Relaxed structures: Fm-3m Pt(110) on Pnma ZrPtGe(100)

6 cells of Pt(110) on 2 of ZrPtGe(100), with [001] along [001]; the film is strained by −2.4% and −4.7% in the plane and +6.6% along its normal. The learned potential PET-MAD placed the film on the substrate, for up to three pairs of terminations. DFT then relaxed up to 6 Å on each side of the interface, with the rest of the substrate held and the rest of the film rigid, and the same atoms of each slab alone.

The interface (Ge16Pt70Zr16), relaxed in r2SCAN+rVV10:
102
Lattice="0 7.6849 0 -7.9549 0 0 0 0 40.32" pbc="T T F"
Ge -4.969 2.734 7.445
Ge -0.992 2.734 7.445
Pt -6.962 4.283 7.569
Pt -2.984 4.283 7.569
Ge -6.961 6.88 7.746
Ge -2.983 6.88 7.746
Pt -4.973 0.495 8.654
Pt -0.996 0.495 8.654
Zr -4.969 5.322 9.213
Zr -0.992 5.322 9.213
Zr -6.961 2.364 9.555
Zr -2.983 2.364 9.555
Pt -6.958 7.16 10.457
Pt -2.981 7.16 10.457
Ge -4.971 0.924 11.127
Ge -0.994 0.924 11.127
Ge -6.961 4.738 11.179
Ge -2.983 4.738 11.179
Pt -4.971 3.332 11.825
Pt -0.993 3.332 11.825
Zr -4.972 6.282 12.617
Zr -0.994 6.282 12.617
Zr -6.96 1.403 12.979
Zr -2.983 1.403 12.979
Pt -6.96 4.336 13.762
Pt -2.983 4.336 13.762
Ge -4.973 2.926 14.395
Ge -0.995 2.915 14.428
Ge -6.96 6.762 14.502
Ge -2.987 6.762 14.504
Pt -0.997 0.507 15.127
Pt -4.974 0.492 15.162
Zr -0.996 5.268 15.906
Zr -4.974 5.293 15.973
Zr -6.901 2.427 16.313
Zr -3.047 2.425 16.311
Pt -6.948 7.255 17.097
Pt -3.007 7.256 17.104
Ge -0.995 1.004 17.71
Ge -6.926 4.824 17.863
Ge -3.02 4.817 17.859
Ge -4.98 0.711 18.108
Pt -4.975 3.23 18.236
Pt -0.995 3.43 18.298
Zr -1.008 6.396 19.209
Zr -7.179 1.797 19.833
Zr -2.782 1.791 19.815
Zr -4.953 5.648 19.923
Pt -7.441 4.431 20.433
Pt -2.485 4.399 20.452
Pt -4.977 0.388 20.645
Pt -4.976 3.222 21.072
Pt -7.565 7.234 21.305
Pt -2.369 7.256 21.316
Pt -1.008 1.918 22.009
Pt -6.389 1.576 22.642
Pt -3.582 1.578 22.649
Pt -0.996 5.248 22.595
Pt -6.268 5.34 22.621
Pt -3.68 5.354 22.612
Pt -7.651 3.409 24.06
Pt -4.978 3.441 24.064
Pt -2.307 3.414 24.057
Pt -7.637 7.3 24.091
Pt -4.98 7.29 24.058
Pt -2.323 7.301 24.096
Pt -6.306 1.52 25.549
Pt -3.654 1.523 25.549
Pt -1.003 1.522 25.508
Pt -6.303 5.357 25.549
Pt -3.657 5.357 25.549
Pt -1.003 5.355 25.519
Pt -7.633 3.444 27.025
Pt -4.981 3.444 27.025
Pt -2.329 3.444 27.025
Pt -7.633 7.286 27.025
Pt -4.981 7.286 27.025
Pt -2.329 7.286 27.025
Pt -6.306 1.524 28.503
Pt -3.655 1.524 28.503
Pt -1.003 1.524 28.503
Pt -6.306 5.366 28.503
Pt -3.655 5.366 28.503
Pt -1.003 5.366 28.503
Pt -7.631 3.446 29.999
Pt -4.979 3.446 29.999
Pt -2.327 3.446 29.999
Pt -7.631 7.288 29.999
Pt -4.979 7.288 29.999
Pt -2.327 7.288 29.999
Pt -6.303 1.524 31.527
Pt -3.651 1.524 31.527
Pt -0.999 1.524 31.527
Pt -6.303 5.367 31.527
Pt -3.651 5.367 31.527
Pt -0.999 5.367 31.527
Pt -7.624 3.445 32.86
Pt -4.972 3.445 32.86
Pt -2.321 3.445 32.86
Pt -7.624 7.287 32.86
Pt -4.972 7.287 32.86
Pt -2.321 7.287 32.86

The strained slab of Fm-3m Pt(110) alone (Pt54), relaxed in r2SCAN+rVV10:
54
Lattice="0 7.6849 0 -7.9549 0 0 0 0 25.6" pbc="T T F"
Pt -7.64 3.521 6.995
Pt -4.988 3.521 6.995
Pt -2.337 3.521 6.995
Pt -7.64 7.363 6.995
Pt -4.988 7.363 6.995
Pt -2.337 7.363 6.995
Pt -6.316 1.6 8.32
Pt -3.664 1.6 8.32
Pt -1.013 1.6 8.32
Pt -6.316 5.442 8.32
Pt -3.664 5.442 8.32
Pt -1.013 5.442 8.32
Pt -7.645 3.521 9.861
Pt -4.993 3.521 9.861
Pt -2.341 3.521 9.861
Pt -7.645 7.363 9.861
Pt -4.993 7.363 9.861
Pt -2.341 7.363 9.861
Pt -6.319 1.599 11.326
Pt -3.668 1.599 11.326
Pt -1.016 1.599 11.326
Pt -6.319 5.442 11.326
Pt -3.668 5.442 11.326
Pt -1.016 5.442 11.326
Pt -7.646 3.521 12.802
Pt -4.994 3.521 12.802
Pt -2.342 3.521 12.802
Pt -7.646 7.363 12.802
Pt -4.994 7.363 12.802
Pt -2.342 7.363 12.802
Pt -6.319 1.6 14.279
Pt -3.667 1.6 14.279
Pt -1.016 1.6 14.279
Pt -6.319 5.443 14.279
Pt -3.667 5.443 14.279
Pt -1.016 5.443 14.279
Pt -7.643 3.523 15.776
Pt -4.992 3.523 15.776
Pt -2.34 3.523 15.776
Pt -7.643 7.365 15.776
Pt -4.992 7.365 15.776
Pt -2.34 7.365 15.776
Pt -6.315 1.601 17.304
Pt -3.664 1.601 17.304
Pt -1.012 1.601 17.304
Pt -6.315 5.443 17.304
Pt -3.664 5.443 17.304
Pt -1.012 5.443 17.304
Pt -7.637 3.522 18.637
Pt -4.985 3.522 18.637
Pt -2.333 3.522 18.637
Pt -7.637 7.364 18.637
Pt -4.985 7.364 18.637
Pt -2.333 7.364 18.637

The interface (Ge16Pt70Zr16), relaxed in r2SCAN+rVV10:
102
Lattice="0 7.6849 0 -7.9549 0 0 0 0 40.32" pbc="T T F"
Zr -6.961 1.4 7.307
Zr -2.984 1.4 7.307
Ge -4.973 2.871 8.162
Ge -0.996 2.871 8.162
Pt -6.962 4.299 8.337
Pt -2.984 4.299 8.337
Ge -6.962 6.72 8.386
Ge -2.984 6.72 8.386
Pt -4.971 0.449 9.31
Pt -0.994 0.449 9.31
Zr -4.972 5.329 10.004
Zr -0.995 5.329 10.004
Zr -6.961 2.375 10.377
Zr -2.984 2.375 10.377
Pt -6.959 7.194 11.191
Pt -2.981 7.194 11.191
Ge -4.971 0.923 11.864
Ge -0.994 0.923 11.864
Ge -6.962 4.757 11.931
Ge -2.985 4.757 11.931
Pt -4.972 3.349 12.585
Pt -0.994 3.349 12.585
Zr -4.972 6.282 13.367
Zr -0.994 6.282 13.367
Zr -6.96 1.403 13.73
Zr -2.983 1.403 13.73
Pt -6.96 4.336 14.512
Pt -2.983 4.336 14.512
Ge -4.967 2.913 15.172
Ge -0.997 2.913 15.172
Ge -2.981 6.764 15.249
Ge -6.959 6.75 15.257
Pt -4.965 0.485 15.878
Pt -0.998 0.485 15.878
Zr -4.934 5.236 16.715
Zr -1.026 5.237 16.716
Zr -6.959 2.46 17.044
Zr -2.979 2.513 17.097
Pt -6.958 7.181 17.851
Pt -2.98 7.188 17.889
Ge -4.984 1.001 18.398
Ge -0.977 1.001 18.402
Ge -6.953 4.769 18.569
Ge -2.977 4.819 18.784
Pt -4.964 3.411 19.132
Pt -0.989 3.413 19.135
Pt -6.941 1.108 20.24
Zr -5.138 6.411 20.193
Zr -0.808 6.407 20.191
Pt -4.248 1.211 20.693
Pt -1.672 1.21 20.708
Pt -6.946 4.348 21.059
Pt -4.251 4.242 21.59
Pt -1.683 4.241 21.598
Pt -2.968 6.782 21.939
Pt -5.662 2.25 22.665
Pt -0.272 2.253 22.68
Pt -5.603 6.188 22.767
Pt -0.327 6.19 22.765
Pt -2.969 2.136 22.863
Pt -6.942 0.361 24.113
Pt -4.285 0.26 24.215
Pt -1.645 0.26 24.214
Pt -6.941 4.143 24.2
Pt -4.282 4.167 24.279
Pt -1.646 4.168 24.284
Pt -5.626 2.211 25.69
Pt -2.964 2.199 25.697
Pt -0.301 2.21 25.692
Pt -5.625 6.093 25.684
Pt -2.963 6.079 25.675
Pt -0.302 6.094 25.683
Pt -6.942 0.315 27.17
Pt -4.29 0.315 27.17
Pt -1.638 0.315 27.17
Pt -6.942 4.157 27.17
Pt -4.29 4.157 27.17
Pt -1.638 4.157 27.17
Pt -5.615 2.237 28.648
Pt -2.963 2.237 28.648
Pt -0.312 2.237 28.648
Pt -5.615 6.08 28.648
Pt -2.963 6.08 28.648
Pt -0.312 6.08 28.648
Pt -6.94 0.317 30.144
Pt -4.288 0.317 30.144
Pt -1.636 0.317 30.144
Pt -6.94 4.16 30.144
Pt -4.288 4.16 30.144
Pt -1.636 4.16 30.144
Pt -5.612 2.238 31.673
Pt -2.96 2.238 31.673
Pt -0.308 2.238 31.673
Pt -5.612 6.08 31.673
Pt -2.96 6.08 31.673
Pt -0.308 6.08 31.673
Pt -6.933 0.316 33.006
Pt -4.281 0.316 33.006
Pt -1.63 0.316 33.006
Pt -6.933 4.158 33.006
Pt -4.281 4.158 33.006
Pt -1.63 4.158 33.006
